Relaxed crystal structures

LaAsTe (Pnma), relaxed in r2SCAN+rVV10:
{"group": "Pnma", "cell": {"a": 18.795, "b": 4.194, "c": 4.375}, "sites": [["La", "4c", 0.1307, 0.25, 0.287], ["As", "4c", 0.0046, 0.25, 0.8228], ["Te", "4c", 0.3132, 0.25, 0.2852]]}

InGeTe (P-3m1), no spin, relaxed in r2SCAN+rVV10:
{"group": "P-3m1", "cell": {"a": 4.171, "c": 12.36}, "sites": [["In", "2d", "1/3", "2/3", 0.2439], ["Ge", "2d", "1/3", "2/3", 0.0315], ["Te", "2d", "2/3", "1/3", 0.3614]]}

NaAuTe (P63/mmc), no spin, relaxed in r2SCAN+rVV10:
{"group": "P6_3/mmc", "cell": {"a": 4.651, "c": 8.244}, "sites": [["Na", "2a", 0, 0, 0], ["Au", "2d", "1/3", "2/3", 0.75], ["Te", "2c", "1/3", "2/3", 0.25]]}
